Relaxed structures from a DFT study of an O vacancy near the interface of amorphous Al2O3 on amorphous InGaZnO4

They can include metastable forms and reference structures, such as a clean host or a free molecule. Learned potentials proposed many of the starting structures, and made any amorphous part.

A periodic cell (Al52Ga20In20O157Zn20, charge +1, net moment 1 μB), relaxed in HSE06:
269
Lattice="11 0 0 0 11 0 0 0 25.6374" pbc="T T T"
O 7.559 9.466 0.235
O 0.258 9.908 0.235
Ga 8.302 3.753 0.294
In 2.578 3.954 0.487
Zn 6.909 0.24 0.661
Zn 3.524 0.572 0.666
O 5.72 7.188 0.69
In 9.397 9.08 1.037
Ga 5.675 5.292 1.073
O 8.97 5.329 1.08
In 10.945 6.134 1.134
In 3.572 7.513 1.052
O 1.386 7.709 1.118
O 5.836 3.231 1.181
O 3.826 5.398 1.288
O 9.071 2.675 1.607
Zn 10.984 2.89 1.61
O 3.328 9.848 1.599
O 0.393 0.959 1.727
O 3.077 2.231 1.666
Zn 1.452 9.632 1.826
O 0.907 4.481 2.194
O 5.853 0.338 2.37
O 9.659 7.547 2.515
O 8.801 10.578 2.479
Ga 5.827 2.159 2.604
O 6.345 5.517 2.901
Zn 8.456 5.815 2.925
Ga 10.371 0.288 3.078
O 4.254 7.716 3.056
Ga 2.86 2.056 3.46
Zn 8.868 2.853 3.506
O 0.406 9.721 3.514
In 4.252 9.899 3.47
O 1.056 6.721 3.749
O 7.15 2.138 3.9
O 4.625 2.727 3.939
Zn 4.963 4.702 4.033
Ga 1.305 4.879 3.984
Ga 10.733 7.976 3.961
In 7.364 10.928 4.105
O 2.932 0.394 4.177
O 9.364 4.551 4.215
In 6.014 7.348 4.177
Zn 2.876 7.123 4.279
O 1.645 3.025 4.395
O 6.02 9.388 4.383
O 10.118 1.442 4.494
O 3.187 5.189 4.621
O 7.876 6.865 4.921
Zn 1.609 10.226 5.033
O 2.945 8.855 5.114
O 8.716 10.062 5.477
Ga 5.718 2.4 5.556
Zn 0.103 2.925 5.667
O 6.242 4.213 5.813
O 10.535 8.044 5.765
O 6.534 0.834 5.938
O 0.791 4.899 5.923
In 8.285 4.971 5.902
O 5.016 6.893 6.018
In 2.722 4.034 6.402
In 9.758 0.502 6.483
In 8.553 8.2 6.482
O 4.127 2.361 6.611
Zn 0.215 6.523 6.747
O 0.798 10.714 6.738
In 3.863 8.34 6.9
O 9.666 2.595 7.027
Zn 2.742 0.946 7.128
O 1.449 2.519 7.204
Zn 5.48 5.488 7.258
O 4.139 10.404 7.306
O 9.184 6.22 7.388
O 1.712 7.683 7.618
In 6.373 10.785 7.663
O 7.038 8.777 7.78
O 3.946 4.548 8.024
Ga 0.83 9.309 7.956
O 8.445 0.357 8.165
In 8.126 2.463 8.54
O 6.117 1.99 8.626
Ga 4.399 2.743 8.553
O 10.172 9.067 8.735
In 0.188 3.069 8.816
O 4.304 8.288 8.98
O 3.358 1.182 9.105
Zn 8.354 5.566 9.08
O 6.193 5.896 9.104
Ga 3.908 10.196 9.204
O 2.022 9.771 9.355
O 9.296 3.886 9.536
Zn 2.269 7.509 9.542
O 10.95 1.141 9.565
In 6.364 8.114 9.646
O 5.722 10.417 9.747
O 1.612 3.937 10.014
In 9.407 10.893 10.014
Zn 1.683 0.554 10.101
Ga 10.021 7.924 10.23
Ga 4.816 5.274 10.284
O 8.321 7.136 10.284
O 4.51 3.437 10.36
O 0.507 6.908 10.422
Zn 6.133 1.252 10.538
O 8.108 1.482 10.582
O 3.367 6.431 10.655
Ga 2.844 3.075 11.178
O 9.791 9.385 11.384
In 1.099 5.296 11.644
O 2.167 1.46 11.691
O 3.416 9.351 11.828
In 9.138 2.763 11.855
O 5.533 5.93 11.928
Ga 4.274 7.52 11.928
O 5.936 8.495 11.926
Zn 7.604 6.293 12.049
O 5.261 1.216 12.223
O 10.906 3.642 12.284
O 8.145 4.522 12.419
Zn 5.001 10.332 12.431
O 2.82 4.327 12.494
O 10.129 1.033 12.829
Ga 0.959 1.26 13.057
Ga 9.826 8.97 13.193
O 8.325 7.776 13.259
Ga 2.314 9.083 13.317
Zn 4.364 4.946 13.398
O 3.337 7.324 13.473
O 0.569 8.267 13.45
Ga 5.93 2.047 13.68
O 7.791 2.175 13.744
O 0.494 5.615 13.654
Ga 6.705 8.446 13.78
O 1.585 10.742 13.884
O 5.875 3.853 13.988
Al 0.048 3.978 14.096
Al 7.752 4.061 14.075
O 6.247 10.189 14.072
O 1.016 2.518 14.341
Al 0.631 6.973 14.681
O 9.516 9.93 14.701
In 9.313 1.054 14.832
O 9.425 3.763 14.867
O 7.488 5.582 15.043
O 3.143 9.212 15.08
O 5.756 7.601 15.218
O 4.153 5.687 15.34
Al 3.676 7.493 15.309
O 5.319 1.456 15.358
Al 1.986 10.432 15.628
O 2.005 6.756 15.706
O 10.223 7.237 15.683
Al 6.179 10.934 15.674
O 3.087 3.401 15.84
Al 5.848 5.68 15.828
Al 1.425 2.518 16.089
O 0.675 4.262 16.074
Al 2.471 5.044 16.086
Al 8.644 6.497 16.083
O 7.807 0.341 16.224
Al 9.863 8.969 16.191
O 2.265 0.991 16.305
Al 4.608 2.758 16.414
O 8.19 8.241 16.387
O 0.536 9.648 16.362
O 10.546 1.866 16.482
Al 9.823 3.561 16.684
O 5.77 4.088 16.763
O 5.544 9.745 16.793
Al 6.516 8.209 16.936
O 8.934 5.133 17.206
O 8.087 2.805 17.271
O 3.968 7.66 17.29
O 6.66 6.378 17.365
Al 7.288 4.318 17.633
O 2.768 10.169 17.702
Al 7.895 1.15 17.791
O 4.314 1.932 17.928
O 2.52 5.216 17.853
Al 4.216 9.3 17.857
Al 2.656 1.053 18.14
O 1.553 2.576 18.056
Al 1.038 9.586 18.065
Al 2.744 6.875 18.336
O 10.337 3.51 18.503
O 10.174 9.088 18.458
Al 10.898 1.78 18.628
Al 1.158 4.301 18.638
O 1.382 7.951 18.566
O 6.488 0.527 18.658
O 9.333 0.798 18.742
O 6.719 8.482 18.719
O 0.879 0.193 18.823
O 0.124 5.746 18.888
Al 9.463 5.05 19.206
Al 7.204 6.775 19.152
O 7.463 4.75 19.339
O 8.947 6.839 19.311
Al 10.701 7.434 19.252
Al 5.124 1.511 19.476
O 4.555 9.347 19.642
Al 9.488 10.28 19.622
Al 6.383 9.962 19.798
O 3.35 0.892 19.884
O 3.469 6.735 19.944
O 1.882 4.241 20.341
O 0.458 1.907 20.435
O 5.955 6.39 20.365
O 5.982 2.808 20.461
O 8.006 10.149 20.492
Al 0.976 0.192 20.706
Al 4.849 7.766 20.741
Al 6.152 4.627 20.8
O 5.576 0.357 20.887
O 9.764 4.716 20.936
O 2.079 9.76 20.852
Al 3.763 10.479 20.943
O 0.104 7.486 20.982
Al 2.948 5.476 21.058
O 10.455 10.339 21.052
Al 1.295 2.997 21.467
O 6.198 8.79 21.462
O 4.373 4.58 21.657
Al 6.594 1.669 21.82
Al 0.049 5.79 21.792
Al 1.662 8.171 21.762
O 3.614 8.226 22.007
O 1.812 6.282 22.141
Al 7.594 9.623 22.127
O 8.258 2.349 22.248
O 7.186 4.856 22.313
Al 8.874 4.201 22.387
O 0.986 0.462 22.521
O 2.682 2.452 22.502
O 0.426 3.97 22.624
Al 10.604 10.232 22.85
O 3.864 10.932 22.757
Al 4.135 3.359 22.918
O 6.995 0.108 23.007
O 9.058 9.077 22.982
O 5.6 2.387 23.132
O 9.787 5.943 23.079
Al 2.455 0.845 23.294
O 0.761 8.852 23.267
Al 4.147 7.924 23.634
Al 6.582 5.759 23.719
O 5.039 6.463 23.655
Al 5.35 10.84 23.731
Al 9.28 7.463 23.752
Al 8.691 1.719 23.862
O 9.988 0.528 24.171
O 9.309 3.544 24.201
O 7.587 7.163 24.198
Al 0.098 3.921 24.316
O 5.361 9.135 24.255
O 4.056 3.469 24.687
O 2.829 8.064 24.767
O 2.13 0.535 24.955
Al 5.712 2.644 25.022
Al 1.037 8.399 25.003
O 6.689 4.608 25.108
O 5.191 0.81 25.231
O 7.497 1.96 25.176
O 0.995 5.12 25.218
O 10.266 7.662 25.22
Al 6.549 8.208 25.197
O 0.568 2.566 25.335
Al 0.422 0.738 25.485

A periodic cell (Al104Ga40In40O315Zn40, charge +2), relaxed in HSE06:
539
Lattice="11 11 0 -11 11 0 0 0 25.6374" pbc="T T T"
O -3.463 9.494 0.246
O 7.544 9.46 0.205
O 0.265 9.87 0.202
O 0.26 20.894 0.212
Ga -2.703 3.726 0.312
Ga -2.725 14.722 0.296
In 2.527 3.882 0.476
In 2.555 14.935 0.497
O 5.659 7.2 0.614
O -5.308 7.195 0.709
Zn 6.882 11.223 0.655
Zn -3.971 11.324 0.729
Zn -7.462 11.591 0.705
Zn 3.517 11.564 0.69
Ga -5.251 16.327 0.944
In 3.555 7.521 1.045
In -1.614 9.028 0.986
In -1.617 20.077 1.004
O -2.041 5.301 1.102
In -7.444 7.468 1.086
O 1.38 7.67 1.112
O -2.068 16.287 1.103
Ga 5.667 16.282 1.085
In -0.077 17.116 1.128
O 1.376 18.709 1.137
In -0.073 6.107 1.171
O 5.801 14.197 1.188
O -5.091 14.286 1.16
O 3.817 16.374 1.274
O 3.858 5.302 1.356
Zn -0.077 13.851 1.538
O -1.921 2.653 1.621
Zn -0.017 2.855 1.645
O 3.33 9.795 1.577
O 0.374 0.92 1.719
O 0.363 11.935 1.667
O -7.957 13.209 1.718
O 3.002 13.22 1.672
O -2.007 13.624 1.655
Zn -9.559 9.647 1.805
Zn 1.451 9.605 1.794
O -7.673 9.941 1.754
O 0.892 4.456 2.207
O 0.821 15.428 2.157
O 5.778 11.265 2.345
O -1.395 7.533 2.51
O -2.173 10.479 2.453
O 8.777 10.542 2.453
O -4.747 11.654 2.513
O -1.386 18.541 2.478
Ga 5.776 13.096 2.594
Ga -4.935 13.454 2.743
O -4.714 16.54 2.796
O -4.659 5.524 2.887
Zn -2.605 16.839 2.92
Zn -2.582 5.784 2.951
Ga -0.615 11.223 3.01
O -6.833 7.64 3.115
O 4.167 7.624 3.057
Ga 10.329 11.268 3.067
Zn 4.383 4.783 3.222
Zn -2.172 2.831 3.527
O 0.425 9.694 3.484
In 4.242 9.86 3.461
Ga -8.049 13.028 3.531
Ga 2.773 13.083 3.476
O 0.386 20.699 3.502
Zn -1.993 13.84 3.561
O 0.936 6.69 3.725
In -6.928 9.761 3.675
O 0.938 17.628 3.726
O 7.15 13.014 3.817
O 4.563 13.639 3.912
O -6.366 13.887 3.89
Ga -0.313 18.957 3.926
Ga 1.214 4.851 4.019
Ga -0.338 7.993 3.954
Ga 0.75 15.789 4.021
In -3.625 10.737 4.055
In 7.303 10.857 4.076
O 2.873 11.371 4.099
O -3.826 14.001 4.127
O -1.262 15.588 4.142
Zn 4.976 15.635 4.053
In 5.935 7.178 4.187
O -1.685 4.522 4.257
Zn 2.719 7.175 4.265
In -5.042 7.252 4.266
O 6.019 9.241 4.311
O -5.061 9.321 4.347
Zn 2.765 17.93 4.256
O 1.655 2.998 4.366
O -0.927 12.358 4.411
O 1.507 14.027 4.415
O -0.902 1.402 4.492
O -8.047 11.429 4.468
O 3.092 5.247 4.558
O 3.259 16.137 4.704
O -3.141 17.635 4.868
O -3.131 6.852 4.978
Zn 1.611 10.218 5.027
O -8.194 8.726 5.146
O 2.975 8.859 5.125
Zn -9.511 10.152 5.088
O -2.297 9.972 5.451
O 8.634 10.006 5.457
Ga 5.621 13.359 5.547
Ga -5.006 13.617 5.6
O 6.18 15.137 5.579
Zn 0.205 2.796 5.69
O -0.561 18.988 5.718
O -0.375 8.129 5.76
O -4.32 11.902 5.764
O 0.827 4.864 5.948
O 6.436 11.781 5.889
Zn 0.205 13.882 5.874
In -2.399 15.815 5.887
In -2.746 4.955 5.955
O 0.767 15.93 6.033
O 5.065 6.805 6.083
O -5.897 6.861 6.162
In -1.293 11.514 6.341
In 2.808 4.079 6.354
In 2.749 15.107 6.432
In -2.55 19.112 6.4
In -2.363 8.15 6.55
In 9.67 11.461 6.468
O -6.654 13.483 6.521
O 4.046 13.331 6.624
Zn 0.285 6.541 6.715
O -10.36 10.662 6.715
O 0.795 10.783 6.716
O -1.553 13.755 6.684
O -4.142 14.977 6.73
Zn -7.978 11.982 6.791
Zn 0.231 17.595 6.804
In -7.191 8.241 6.918
In 3.922 8.313 6.903
O -1.204 2.532 7.055
O 1.643 2.454 7.13
O -6.766 10.383 7.156
Zn 2.698 11.959 7.205
O 4.13 10.384 7.326
Zn -5.342 5.381 7.395
O -1.596 6.288 7.351
O 1.423 13.601 7.379
Zn -5.391 16.468 7.357
O -1.846 17.201 7.378
In -4.572 10.805 7.524
O 1.761 7.715 7.591
In 6.363 10.812 7.677
O 1.649 18.73 7.662
O -3.529 4.425 7.809
O -3.88 8.834 7.794
O 7.006 8.759 7.753
Ga 0.848 9.328 7.906
O 3.993 4.556 8.008
O -2.491 11.46 8.045
O 4.007 15.511 8.048
Ga 0.781 20.373 8.011
O 8.409 11.402 8.16
In -2.935 13.551 8.34
In 8.12 13.551 8.535
Ga -6.548 13.752 8.524
O -4.869 12.898 8.594
O 6.087 12.899 8.641
Ga 4.416 13.73 8.591
O -0.818 9.097 8.685
In 0.298 2.966 8.75
O -0.86 20.109 8.804
Zn -2.376 5.495 9.024
O 4.298 8.273 8.997
O -6.797 8.366 8.97
O -7.576 12.181 9.004
Ga -7.058 10.276 9.065
In 0.244 14.157 9.055
Zn -2.628 16.642 9.11
Ga 3.908 10.183 9.218
O 3.359 12.167 9.153
O -4.768 16.926 9.2
O -5.065 6.147 9.269
O -8.955 9.821 9.326
O 2.007 9.783 9.342
O -1.735 14.903 9.358
Zn 2.293 7.519 9.529
O 0.016 1.079 9.557
O -1.494 3.775 9.625
In -4.689 8.168 9.62
O -0.026 12.189 9.608
Zn 2.281 18.679 9.622
In 6.367 8.153 9.669
O -5.242 10.395 9.658
O 5.731 10.37 9.774
In -1.578 10.908 9.905
O 1.683 3.891 9.975
In 9.409 10.934 10.021
Zn -9.234 11.578 10.092
O 1.739 15.016 10.086
O -2.616 7.055 10.214
Ga -0.967 7.916 10.175
Zn 1.692 11.536 10.153
Ga 4.841 5.278 10.344
O -6.425 14.435 10.339
O -2.673 18.174 10.323
Ga -0.98 18.976 10.296
O 0.538 6.917 10.388
O 4.537 14.458 10.404
Ga 4.721 16.321 10.357
Zn -4.814 12.189 10.498
O -2.86 12.48 10.513
O 0.512 17.975 10.458
Zn 6.156 12.238 10.551
O 8.11 12.506 10.581
O 3.376 6.431 10.67
O 3.247 17.468 10.767
Ga 2.905 3.066 11.161
O -1.216 9.401 11.31
Ga 2.91 14.063 11.253
O -1.236 20.433 11.434
In 1.145 5.282 11.594
O -8.763 12.454 11.697
O 2.162 12.473 11.731
In 1.273 16.424 11.67
In -1.786 2.832 11.754
O 3.405 9.378 11.837
O -5.081 8.519 11.922
O 5.925 8.498 11.949
O -7.609 9.348 11.874
In -1.909 13.714 11.863
O 5.531 5.941 11.986
O -5.527 5.953 12.02
Zn -3.424 6.276 11.961
Ga -6.736 7.538 11.997
Ga 4.263 7.529 11.952
O -0.147 14.728 12.107
Zn -3.402 17.3 12.076
O -5.683 12.201 12.193
O 5.263 12.225 12.229
O -0.019 3.646 12.28
O -2.843 4.525 12.395
Zn -6.025 10.338 12.443
Zn 5.004 10.342 12.44
O -2.873 15.508 12.404
O 2.871 4.325 12.463
O 2.856 15.302 12.572
O -0.852 1.078 12.8
O -0.836 12.105 12.874
Ga 0.976 1.281 13.034
Ga -1.188 8.949 13.11
Ga 0.992 12.291 13.129
O -2.685 7.768 13.192
Ga -1.182 19.977 13.226
Ga 2.309 9.116 13.333
O -2.681 18.776 13.285
Zn 4.373 4.933 13.429
O 0.567 8.287 13.42
Ga -8.71 9.084 13.35
O 3.315 7.351 13.486
Zn 4.393 15.946 13.459
O 3.295 18.328 13.521
O 0.553 19.251 13.477
O 0.565 5.613 13.623
Ga -5.054 13.031 13.672
Ga 5.953 13.048 13.689
O 0.548 16.598 13.677
Ga -4.29 8.444 13.757
Ga 6.697 8.453 13.797
O -3.187 13.182 13.757
O 7.804 13.181 13.761
O -9.438 10.751 13.888
O 1.573 10.764 13.938
Al -0.041 14.982 13.873
O -5.119 14.831 13.989
O 5.901 14.851 14.007
Al 0.086 3.986 14.083
Al -3.222 4.059 14.056
O -4.75 10.189 14.07
O 6.243 10.197 14.083
Al -3.254 15.075 14.076
O 1.051 2.523 14.337
O 1.012 13.655 14.331
Al 0.657 6.976 14.637
O -1.506 9.921 14.61
O 9.525 9.947 14.724
Al 0.631 17.961 14.715
O -1.543 3.79 14.85
In -1.687 12.038 14.846
In 9.319 12.07 14.806
O -1.54 14.847 14.836
O -3.498 5.577 15.042
O -3.533 16.594 15.038
O -7.863 9.229 15.105
O 3.122 9.22 15.1
O -5.224 7.61 15.216
O 5.74 7.617 15.229
O 4.15 5.695 15.341
Al -7.33 7.507 15.341
Al 3.665 7.503 15.318
O -5.665 12.452 15.356
O 5.312 12.462 15.362
O 4.165 16.705 15.376
O -0.778 7.228 15.607
Al -9.027 10.45 15.626
O 1.997 6.763 15.713
Al 1.976 10.432 15.69
Al -4.813 10.926 15.673
Al 6.177 10.947 15.685
O 2 17.755 15.749
O -0.786 18.238 15.699
O 3.097 3.406 15.847
Al -5.133 5.685 15.833
Al -5.161 16.701 15.849
O 3.082 14.413 15.856
Al 1.433 2.519 16.089
O 0.689 4.266 16.073
Al 2.466 5.047 16.091
Al -2.337 6.484 16.069
Al -1.148 8.957 16.069
Al 1.4 13.551 16.106
Al 2.504 16.059 16.137
Al -2.372 17.504 16.086
O -3.177 11.304 16.23
O 7.808 11.345 16.224
Al -1.138 19.979 16.219
O -8.723 11.995 16.315
O 2.238 12.019 16.304
O -2.784 8.236 16.381
O 8.18 8.254 16.383
O 0.477 9.662 16.382
O -0.463 12.883 16.414
Al -6.383 13.757 16.414
Al 4.607 13.764 16.421
O 0.707 15.274 16.389
O 0.544 20.651 16.372
O -0.442 1.873 16.467
Al -1.162 3.567 16.674
Al -1.146 14.58 16.676
O -5.442 9.747 16.799
O 5.527 9.761 16.803
O -5.233 15.098 16.765
O 5.776 15.09 16.772
Al -4.463 8.214 16.936
Al 6.508 8.229 16.943
O -2.051 5.137 17.208
O -2.92 13.783 17.227
O -2.085 16.125 17.195
O -7.022 7.68 17.301
O 3.96 7.664 17.294
O 8.104 13.81 17.261
O -4.327 6.385 17.367
O -4.345 17.4 17.364
Al -3.7 4.318 17.633
Al -3.705 15.289 17.624
O -8.218 10.182 17.733
O 2.724 10.168 17.669
Al 4.185 9.311 17.849
Al -3.093 12.139 17.788
Al 7.904 12.157 17.785
O 2.52 5.216 17.859
Al -6.768 9.316 17.869
O -6.674 12.931 17.93
O 4.304 12.928 17.928
O 2.603 16.234 17.898
O 1.56 2.574 18.066
Al 0.979 9.58 18.096
Al -8.333 12.057 18.149
Al 2.636 12.058 18.148
O 1.534 13.543 18.107
Al 1.053 20.591 18.071
Al 2.738 6.876 18.341
Al 2.763 17.898 18.357
O -0.833 20.089 18.444
O -0.654 3.509 18.502
O -0.714 14.485 18.523
Al 1.127 15.327 18.489
Al -0.095 1.782 18.637
Al 1.163 4.3 18.648
O 1.38 7.947 18.574
O -0.809 9.082 18.565
O 1.387 18.958 18.577
O -4.258 8.489 18.722
O 6.721 8.493 18.723
O -4.503 11.526 18.665
O 6.494 11.54 18.657
O 9.34 11.804 18.742
Al -0.102 12.792 18.714
O -10.123 11.192 18.835
O -1.662 11.798 18.756
O 0.099 16.755 18.829
O 0.129 5.741 18.913
O 0.869 11.189 18.862
Al -3.8 17.779 19.143
Al -1.533 5.042 19.217
Al -3.792 6.775 19.156
Al -1.542 16.045 19.197
Al -0.303 18.43 19.238
O -3.536 4.743 19.34
O -2.053 6.824 19.334
Al -0.304 7.431 19.282
O -3.547 15.737 19.325
O -2.062 17.837 19.313
Al -5.869 12.506 19.48
Al 5.119 12.51 19.474
O 4.544 9.35 19.632
Al 9.495 10.284 19.619
O -6.429 9.35 19.656
Al -1.516 10.288 19.66
Al -4.609 9.959 19.807
Al 6.384 9.972 19.791
O 3.469 6.729 19.948
O -7.641 11.897 19.898
O 3.353 11.878 19.88
O 3.468 17.77 19.971
O 1.838 15.275 20.3
O 1.89 4.233 20.351
O -5.045 6.391 20.365
O 5.953 6.387 20.356
O 0.464 1.903 20.451
O -3.001 10.168 20.523
O 8.011 10.157 20.488
O 0.436 12.891 20.493
O -5.02 13.801 20.469
O 5.975 13.81 20.463
Al 4.85 7.768 20.729
Al -10.015 11.189 20.714
Al 0.964 11.178 20.745
Al -6.148 7.768 20.765
Al -4.844 15.619 20.775
Al 6.144 15.629 20.799
O -1.236 4.693 20.948
O 2.066 9.75 20.858
O -8.908 9.764 20.863
Al 3.752 10.468 20.942
O -5.421 11.353 20.897
O 5.58 11.355 20.886
O -1.232 15.72 20.924
O 0.1 7.465 21.009
Al -7.222 10.483 20.962
Al 2.932 16.471 21.031
O 0.113 18.477 20.967
Al 2.956 5.469 21.063
O -0.563 10.344 21.096
O -0.537 21.335 21.052
Al 1.299 14.034 21.436
Al 1.304 2.994 21.479
O -4.794 8.781 21.48
O 6.2 8.792 21.454
O 4.358 15.578 21.644
O 4.378 4.569 21.663
Al 0.053 5.769 21.804
Al 1.658 8.157 21.763
Al -4.411 12.661 21.827
Al 6.587 12.673 21.815
Al 0.06 16.784 21.778
Al 1.673 19.163 21.754
O -7.382 8.243 22.032
O 3.612 8.236 21.994
Al 7.595 9.629 22.119
O 1.821 17.284 22.142
O 1.823 6.271 22.15
Al -3.411 9.623 22.151
O -2.744 13.346 22.237
O -3.83 4.857 22.326
O 8.248 13.351 22.255
O -3.802 15.854 22.273
Al -2.142 4.198 22.395
Al -2.118 15.199 22.371
O -10.006 11.448 22.539
O -8.317 13.447 22.525
O 2.668 13.456 22.483
O 0.441 3.97 22.64
O 0.988 11.422 22.562
O 0.428 14.986 22.611
O 3.858 10.942 22.746
O -7.117 10.941 22.784
Al -0.39 21.223 22.85
Al -0.401 10.204 22.875
Al -6.862 14.356 22.93
Al 4.122 14.361 22.912
O -1.953 9.056 23.005
O 9.061 9.084 22.978
O -4.003 11.111 23.031
O 6.999 11.111 23.01
O -1.227 5.915 23.086
O 5.587 13.38 23.132
O -1.211 16.942 23.066
O -5.404 13.374 23.153
O 0.754 8.816 23.269
Al -8.536 11.836 23.312
Al 2.458 11.856 23.297
O 0.76 19.832 23.266
O 5.046 6.468 23.613
Al 4.141 7.921 23.616
Al -4.406 16.777 23.65
Al -4.434 5.754 23.74
O -5.976 6.457 23.669
Al -6.857 7.925 23.657
Al 5.342 10.856 23.718
Al -1.711 18.464 23.733
Al -1.739 7.435 23.754
Al -5.639 10.844 23.778
Al -2.302 12.716 23.841
Al 8.675 12.706 23.865
O -1.692 3.526 24.215
O -3.427 7.154 24.235
O 5.34 9.146 24.228
O -1.03 11.506 24.176
O 9.989 11.531 24.177
O -1.692 14.543 24.192
O -3.413 18.176 24.166
Al 0.087 3.921 24.326
O -5.646 9.135 24.273
Al 0.094 14.925 24.298
O -6.943 14.465 24.711
O 4.034 14.457 24.682
O 2.823 8.013 24.755
O 2.836 19.081 24.808
Al 1.03 8.349 24.991
O -8.852 11.532 24.981
O 2.145 11.533 24.96
Al -5.289 13.623 25.033
Al 5.691 13.64 25.028
O -4.297 15.632 25.035
Al 1.036 19.384 25.003
O -4.325 4.596 25.128
Al 6.534 8.222 25.147
O 0.992 5.115 25.235
O -0.74 7.618 25.217
Al -4.466 8.219 25.225
O 5.176 11.805 25.229
O -3.488 12.977 25.162
O 7.486 12.953 25.185
O 0.986 16.117 25.212
O -0.739 18.644 25.216
O 0.596 2.568 25.348
O -5.783 11.806 25.295
O 0.546 13.546 25.292
Al 0.426 11.711 25.445
Al 0.424 0.73 25.48
